Relaxed structures: P63/m Sr3GaN3(0001) on Fm-3m CeO2(111)

1 cell of Sr3GaN3(0001) on 4 of CeO2(111), with [2-1-10] along [10-1]; the film is strained by +1.6% and +1.6% in the plane and −0.9% along its normal. The learned potential PET-MAD placed the film on the substrate, for up to three pairs of terminations. DFT then relaxed up to 6 Å on each side of the interface, with the rest of the substrate held and the rest of the film rigid, and the same atoms of each slab alone.

The interface (24 Ce, 9 Ga, 27 N, 48 O and 27 Sr atoms), relaxed in r2SCAN+rVV10:
135
Lattice="7.6681 0 0 -3.8341 6.6408 0 0 0 56" pbc="T T F"
O 0.004 0.002 7.522
O 3.838 0.002 7.522
O -1.913 3.322 7.522
O 1.921 3.322 7.522
Ce 1.919 1.106 8.277
Ce 5.753 1.106 8.277
Ce 0.002 4.427 8.277
Ce 3.836 4.427 8.277
O 0.002 2.215 9.075
O 3.836 2.215 9.075
O -1.915 5.535 9.075
O 1.919 5.535 9.075
O 1.918 1.107 10.596
O 5.752 1.107 10.596
O 0.001 4.428 10.596
O 3.835 4.428 10.596
Ce -0.002 2.216 11.392
Ce 3.832 2.216 11.392
Ce -1.919 5.536 11.392
Ce 1.915 5.536 11.392
O 0 0 12.166
O 3.834 0 12.166
O -1.917 3.32 12.166
O 1.917 3.32 12.166
O 0 2.214 13.729
O 3.834 2.214 13.729
O -1.917 5.534 13.729
O 1.917 5.534 13.729
Ce 0 0 14.512
Ce 3.834 0 14.512
Ce -1.917 3.32 14.512
Ce 1.917 3.32 14.512
O 1.917 1.107 15.294
O 5.751 1.107 15.294
O 0 4.427 15.294
O 3.834 4.427 15.294
O 0 0 16.86
O 3.834 0 16.86
O -1.917 3.32 16.86
O 1.917 3.32 16.86
Ce 1.917 1.107 17.642
Ce 5.751 1.107 17.642
Ce 0 4.427 17.642
Ce 3.834 4.427 17.642
O 0 2.214 18.425
O 3.834 2.214 18.425
O -1.917 5.534 18.425
O 1.917 5.534 18.425
O 1.917 1.107 19.993
O 5.75 1.102 19.995
O 0.004 4.429 19.995
O 3.83 4.43 19.995
Ce 0.011 2.209 20.768
Ce 3.824 2.205 20.767
Ce -1.919 5.546 20.768
Ce 1.917 5.534 20.791
O -1.917 3.32 21.533
O 7.66 0 21.585
O 1.92 3.327 21.585
O 0.003 6.634 21.585
O 3.865 2.19 23.084
O 0.003 2.253 23.086
O -1.955 5.518 23.086
O 1.917 5.534 23.168
Ce 5.75 3.32 23.765
Ce 3.883 0.075 23.933
Ce 1.826 3.326 23.933
Ce 3.874 6.559 23.935
O 1.916 1.107 24.633
O 5.883 1.154 24.696
O 3.807 4.286 24.696
O -0.108 4.519 24.695
Ga 1.913 1.106 26.711
N 3.826 0.862 26.981
N 1.168 2.884 26.981
N -3.089 6.213 26.977
Sr 6.509 1.228 27.079
Sr 3.554 3.706 27.079
Sr -0.49 5.026 27.078
Sr 4.072 0.827 29.654
N 6.528 1.58 29.691
Sr 1.075 3.116 29.654
Ga 5.747 3.321 29.699
N 3.849 3.515 29.691
N -0.805 4.867 29.691
Sr -3.242 6.018 29.654
N 3.812 0.942 32.333
Ga 1.913 1.106 32.334
Sr 6.567 1.264 32.334
N 1.106 2.832 32.332
Sr 3.553 3.639 32.332
Sr -0.548 5.059 32.336
N -3.015 6.186 32.336
Sr 4.103 0.789 35.01
N 6.55 1.593 35.012
Sr 1.093 3.164 35.01
Ga 5.747 3.321 35.01
N 3.848 3.486 35.009
N -0.826 4.882 35.01
Sr -3.292 6.008 35.011
N 3.812 0.942 37.686
Ga 1.913 1.106 37.687
Sr 6.567 1.264 37.687
N 1.106 2.832 37.686
Sr 3.553 3.639 37.685
Sr -0.548 5.059 37.689
N -3.015 6.186 37.689
Sr 4.103 0.789 40.363
N 6.55 1.593 40.365
Sr 1.093 3.164 40.364
Ga 5.747 3.321 40.364
N 3.848 3.486 40.363
N -0.826 4.882 40.363
Sr -3.292 6.008 40.365
N 3.812 0.942 43.039
Ga 1.913 1.106 43.04
Sr 6.567 1.264 43.04
N 1.106 2.832 43.039
Sr 3.553 3.639 43.039
Sr -0.548 5.059 43.042
N -3.015 6.186 43.042
Sr 4.089 0.821 45.705
N 6.518 1.571 45.73
Sr 1.073 3.137 45.705
Ga 5.744 3.321 45.741
N 3.842 3.525 45.73
N -0.795 4.866 45.729
Sr -3.257 6.006 45.706
N 3.83 1.002 48.308
Sr 6.597 1.196 48.324
N 1.034 2.822 48.309
Sr 3.479 3.645 48.324
Sr -0.511 5.12 48.327
N -2.978 6.128 48.313
Ga 1.908 1.104 48.483

The strained slab of P63/m Sr3GaN3(0001) alone (9 Ga, 27 N and 27 Sr atoms), relaxed in r2SCAN+rVV10:
63
Lattice="7.6681 0 0 -3.8341 6.6408 0 0 0 35.84" pbc="T T F"
Ga 1.911 1.107 7.142
N 3.828 1.009 7.309
Sr 6.607 1.203 7.283
N 1.037 2.817 7.308
Sr 3.48 3.633 7.283
Sr -0.52 5.126 7.283
N -2.967 6.136 7.308
Sr 4.084 0.832 9.9
N 6.527 1.574 9.88
Sr 1.064 3.126 9.9
Ga 5.746 3.321 9.867
N 3.842 3.518 9.88
N -0.8 4.871 9.881
Sr -3.245 6.005 9.9
N 3.812 0.943 12.565
Ga 1.914 1.106 12.566
Sr 6.568 1.264 12.566
N 1.107 2.833 12.565
Sr 3.554 3.64 12.565
Sr -0.548 5.06 12.568
N -3.014 6.186 12.568
Sr 4.104 0.79 15.242
N 6.551 1.593 15.244
Sr 1.093 3.165 15.243
Ga 5.747 3.321 15.243
N 3.848 3.487 15.242
N -0.825 4.882 15.242
Sr -3.292 6.009 15.244
N 3.812 0.943 17.919
Ga 1.914 1.106 17.919
Sr 6.568 1.264 17.92
N 1.107 2.833 17.918
Sr 3.554 3.64 17.918
Sr -0.548 5.06 17.922
N -3.014 6.186 17.921
Sr 4.104 0.79 20.596
N 6.551 1.593 20.597
Sr 1.093 3.165 20.596
Ga 5.747 3.321 20.596
N 3.848 3.487 20.595
N -0.825 4.882 20.596
Sr -3.292 6.009 20.597
N 3.812 0.943 23.272
Ga 1.914 1.106 23.273
Sr 6.568 1.264 23.273
N 1.107 2.833 23.272
Sr 3.554 3.64 23.271
Sr -0.548 5.06 23.275
N -3.014 6.186 23.275
Sr 4.089 0.821 25.938
Sr 1.074 3.138 25.938
Sr -3.257 6.006 25.939
N 6.518 1.572 25.962
Ga 5.745 3.322 25.974
N 3.843 3.526 25.962
N -0.794 4.867 25.961
N 3.831 1.003 28.54
N 1.034 2.823 28.541
N -2.978 6.129 28.546
Sr 6.597 1.197 28.557
Sr 3.48 3.645 28.556
Sr -0.51 5.12 28.56
Ga 1.908 1.105 28.715
